Relaxed structures from a DFT study of Ta at the Σ5 (001) twist grain boundary in fcc Rh

They can include metastable forms and reference structures, such as a clean host or a free molecule. Learned potentials proposed many of the starting structures, and made any amorphous part.

A periodic cell (Rh149Ta), relaxed in r2SCAN with the first 20 atoms held:
150
Lattice="6.0093 6.0093 0 -6.0093 6.0093 0 -1.7949 2.9904 29.013" pbc="T T T"
Rh 1.199 3.612 0.053
Rh 1.199 9.621 0.053
Rh -1.803 6.61 1.849
Rh 4.206 6.611 1.849
Rh 0.623 1.818 2.097
Rh -0.586 4.186 2.097
Rh -4.228 5.393 2.096
Rh 1.781 5.392 2.096
Rh 0.623 7.827 2.097
Rh -3.02 9.035 2.098
Rh 2.989 9.035 2.098
Rh -0.586 10.195 2.097
Rh -1.814 4.178 28.816
Rh -4.18 5.386 28.814
Rh -3.021 7.82 28.818
Rh 2.988 7.82 28.818
Rh -5.389 9.029 28.817
Rh 0.62 9.029 28.817
Rh -1.814 10.187 28.816
Rh -4.18 11.394 28.814
Rh -1.205 2.39 3.911
Rh -2.4 4.82 3.914
Rh 3.61 4.82 3.914
Rh -0.013 6.01 3.915
Rh -3.594 7.204 3.913
Rh 2.415 7.204 3.913
Rh -1.205 8.398 3.911
Rh -0.012 12.02 3.914
Rh 1.204 3.605 3.952
Rh 1.204 9.614 3.951
Rh 0.601 1.792 5.823
Rh -0.607 4.205 5.824
Rh -4.203 5.412 5.828
Rh 1.807 5.412 5.829
Rh -1.801 6.606 5.824
Rh 4.208 6.607 5.823
Rh 0.601 7.801 5.824
Rh -2.997 9.008 5.822
Rh 3.014 9.009 5.822
Rh -0.608 10.215 5.822
Rh -1.194 2.399 7.72
Rh 1.198 3.601 7.727
Rh -2.409 4.797 7.724
Rh 0.001 6.004 7.724
Rh -3.598 7.213 7.722
Rh 2.411 7.213 7.722
Rh -1.194 8.408 7.718
Rh 1.196 9.612 7.723
Rh -2.407 10.809 7.722
Rh 0.003 12.014 7.721
Rh -0.6 4.206 9.627
Rh -4.209 5.404 9.622
Rh 1.806 5.403 9.621
Rh -1.804 6.597 9.617
Rh 4.206 6.593 9.614
Rh -5.399 7.803 9.622
Rh 0.613 7.808 9.62
Rh -3.004 9.01 9.62
Rh 2.997 9.011 9.623
Rh -0.595 10.218 9.621
Rh -1.212 2.37 11.485
Rh 1.218 3.61 11.525
Rh -2.433 4.809 11.524
Rh 0.017 6.003 11.521
Rh -3.607 7.196 11.534
Rh 2.407 7.189 11.536
Rh -1.2 8.406 11.494
Rh 1.205 9.62 11.541
Rh -2.401 10.811 11.53
Rh 0.017 12.009 11.544
Rh -0.612 4.193 13.315
Rh -5.418 7.837 13.35
Rh 0.584 7.823 13.345
Rh -1.77 6.612 13.352
Rh 4.23 6.624 13.368
Rh -2.978 8.984 13.352
Rh 3.017 8.983 13.358
Rh -0.621 10.189 13.366
Rh -4.2 5.41 13.6
Rh 1.798 5.393 13.597
Rh -1.199 2.433 15.411
Rh -1.154 8.369 15.412
Ta 0.014 4.839 15.6
Rh 1.252 7.198 15.643
Rh -3.627 9.631 15.647
Rh 2.403 9.666 15.65
Rh -2.434 6.001 15.659
Rh -4.818 7.216 15.653
Rh 0.016 10.839 15.662
Rh -2.427 11.966 15.653
Rh -1.795 4.199 17.479
Rh -4.207 5.422 17.521
Rh 1.8 5.403 17.522
Rh -0.597 6.625 17.473
Rh -2.997 7.818 17.48
Rh 3.023 7.817 17.482
Rh -5.434 9.02 17.468
Rh 0.599 9.009 17.474
Rh -1.798 10.194 17.48
Rh -0.609 12.637 17.476
Rh -1.196 2.407 19.393
Rh -0.009 4.805 19.392
Rh -2.39 6.01 19.391
Rh -4.797 7.194 19.419
Rh 1.198 7.217 19.389
Rh -1.211 8.435 19.411
Rh -3.608 9.607 19.39
Rh 2.385 9.6 19.407
Rh -0.01 10.815 19.393
Rh -2.375 12.03 19.406
Rh -1.805 4.205 21.287
Rh -4.204 5.407 21.296
Rh 1.803 5.408 21.289
Rh -0.594 6.61 21.292
Rh -3.002 7.804 21.294
Rh 3.006 7.804 21.292
Rh -5.407 9.017 21.287
Rh 0.603 9.016 21.294
Rh -1.808 10.214 21.293
Rh -0.597 12.618 21.299
Rh 0.009 4.804 23.191
Rh -2.4 6.001 23.194
Rh -4.809 7.216 23.192
Rh 1.205 7.215 23.193
Rh -7.217 8.41 23.188
Rh -1.203 8.408 23.188
Rh -3.603 9.611 23.19
Rh 2.406 9.615 23.187
Rh 0.007 10.813 23.197
Rh -2.402 12.007 23.192
Rh -1.792 4.204 25.087
Rh -4.206 5.414 25.09
Rh -0.598 6.607 25.086
Rh -3 7.8 25.09
Rh 3.009 7.801 25.091
Rh -5.415 9.006 25.088
Rh 0.598 9.007 25.09
Rh -1.79 10.211 25.09
Rh -4.205 11.42 25.087
Rh -0.601 12.615 25.087
Rh 0 4.815 27
Rh -2.387 6.008 27
Rh -4.819 7.202 27
Rh 1.192 7.201 27.001
Rh -7.204 8.394 27.002
Rh -1.193 8.393 27.002
Rh -3.602 9.608 26.962
Rh 2.408 9.61 26.963
Rh 0 10.825 27.002
Rh -2.388 12.016 27

A slab (Rh149Ta), relaxed in r2SCAN with the first 20 atoms held:
150
Lattice="6.0093 6.0093 0 -6.0093 6.0093 0 0 0 39.71" pbc="T T F"
Rh 0.605 3.029 19.661
Rh -1.831 4.188 19.656
Rh 4.178 4.187 19.656
Rh -4.195 5.39 19.652
Rh 1.814 5.39 19.652
Rh -3.036 7.826 19.664
Rh 2.973 7.825 19.664
Rh 0.605 9.038 19.661
Rh -0.605 6.606 19.913
Rh 5.404 6.606 19.913
Rh -3.582 3.59 21.702
Rh 2.427 3.589 21.702
Rh -1.147 4.804 21.945
Rh -2.357 7.175 21.948
Rh 3.652 7.175 21.948
Rh -1.147 10.813 21.945
Rh 0.012 2.368 21.956
Rh -4.791 6.016 21.954
Rh 1.218 6.016 21.954
Rh 0.012 8.377 21.956
Rh 1.191 1.202 6.488
Rh -1.212 2.404 6.488
Rh 2.393 3.606 6.488
Rh -0.011 4.808 6.488
Rh -2.414 6.01 6.488
Rh 3.596 6.01 6.488
Rh 1.191 7.212 6.488
Rh -1.213 8.414 6.488
Rh 2.393 9.616 6.488
Rh -0.01 10.818 6.488
Rh 0.591 3.005 8.309
Rh -1.814 4.207 8.309
Rh 4.196 4.207 8.309
Rh -4.217 5.409 8.31
Rh 1.792 5.409 8.31
Rh -0.612 6.611 8.309
Rh 5.398 6.611 8.309
Rh -3.015 7.813 8.31
Rh 2.994 7.813 8.31
Rh 0.591 9.014 8.309
Rh 1.191 1.201 10.217
Rh -1.212 2.404 10.217
Rh 2.393 3.606 10.215
Rh -0.011 4.808 10.217
Rh -2.414 6.011 10.217
Rh 3.596 6.011 10.217
Rh 1.191 7.21 10.217
Rh -1.211 8.414 10.217
Rh 2.393 9.615 10.215
Rh -0.011 10.817 10.217
Rh 0.59 3.005 12.125
Rh -1.813 4.207 12.125
Rh 4.197 4.207 12.125
Rh -4.217 5.41 12.125
Rh 1.792 5.41 12.125
Rh -0.612 6.611 12.13
Rh 5.398 6.611 12.13
Rh -3.015 7.812 12.125
Rh 2.994 7.811 12.125
Rh 0.59 9.014 12.125
Rh 1.192 1.208 14.024
Rh -1.218 2.404 14.024
Rh 2.393 3.606 14.021
Rh -0.005 4.808 14.024
Rh -2.414 6.003 14.024
Rh 3.595 6.003 14.024
Rh 1.192 7.218 14.024
Rh -1.218 8.413 14.024
Rh 2.393 9.615 14.021
Rh -0.005 10.818 14.024
Rh 0.582 3.002 15.923
Rh -1.805 4.208 15.922
Rh 4.204 4.208 15.922
Rh -4.219 5.416 15.924
Rh 1.791 5.417 15.924
Rh -0.612 6.611 15.922
Rh 5.398 6.611 15.922
Rh -3.013 7.804 15.923
Rh 2.997 7.805 15.923
Rh 0.582 9.011 15.923
Rh 1.179 1.198 17.842
Rh -1.208 2.391 17.84
Rh 2.392 3.604 17.8
Rh -0.015 4.819 17.837
Rh -2.4 6.014 17.839
Rh 3.61 6.014 17.839
Rh 1.179 7.207 17.842
Rh -1.208 8.401 17.84
Rh 2.393 9.613 17.8
Rh -0.015 10.829 17.837
Rh -0.57 0.582 23.806
Rh -1.782 2.992 23.773
Rh 0.645 4.186 23.771
Rh -2.976 5.379 23.769
Rh 3.033 5.382 23.771
Rh -0.57 6.591 23.808
Rh -4.17 7.806 23.775
Rh 1.838 7.809 23.773
Rh -1.784 9.001 23.77
Rh 0.642 10.195 23.773
Rh 0.034 2.394 25.684
Rh -3.573 3.589 25.683
Rh 2.437 3.589 25.684
Rh -1.172 4.783 25.687
Rh -4.768 5.989 25.684
Rh 1.242 5.99 25.687
Rh -2.378 7.197 25.688
Rh 3.631 7.198 25.684
Rh 0.034 8.403 25.687
Rh -1.173 10.793 25.684
Rh -0.568 0.584 27.59
Rh -1.779 2.967 27.568
Rh 0.634 4.199 27.585
Rh -2.963 5.392 27.585
Rh 3.058 5.384 27.568
Rh -0.568 6.593 27.585
Rh -4.195 7.803 27.567
Rh 1.826 7.795 27.585
Rh -1.77 8.988 27.584
Rh 0.642 10.22 27.568
Rh 0.043 2.388 29.494
Rh -3.572 3.589 29.49
Rh 2.437 3.589 29.49
Rh -1.163 4.798 29.496
Rh -4.773 5.983 29.494
Rh 1.229 5.998 29.497
Rh -2.364 7.189 29.497
Rh 3.637 7.204 29.494
Rh 0.028 8.389 29.496
Rh -1.178 10.799 29.494
Rh -0.567 0.584 31.39
Rh -1.737 3.013 31.4
Rh 0.643 4.192 31.399
Rh -2.969 5.382 31.4
Rh 3.014 5.423 31.401
Rh -4.149 7.763 31.401
Rh 1.834 7.805 31.4
Rh -1.778 8.995 31.399
Rh 0.602 10.174 31.4
Ta -0.568 6.594 31.505
Rh 0.065 2.368 33.216
Rh -3.572 3.589 33.22
Rh 2.437 3.589 33.219
Rh 4.81 4.81 33.216
Rh -4.794 5.962 33.215
Rh 3.659 7.225 33.215
Rh -1.161 4.774 33.262
Rh 1.251 6 33.264
Rh -2.386 7.187 33.264
Rh 0.026 8.413 33.262
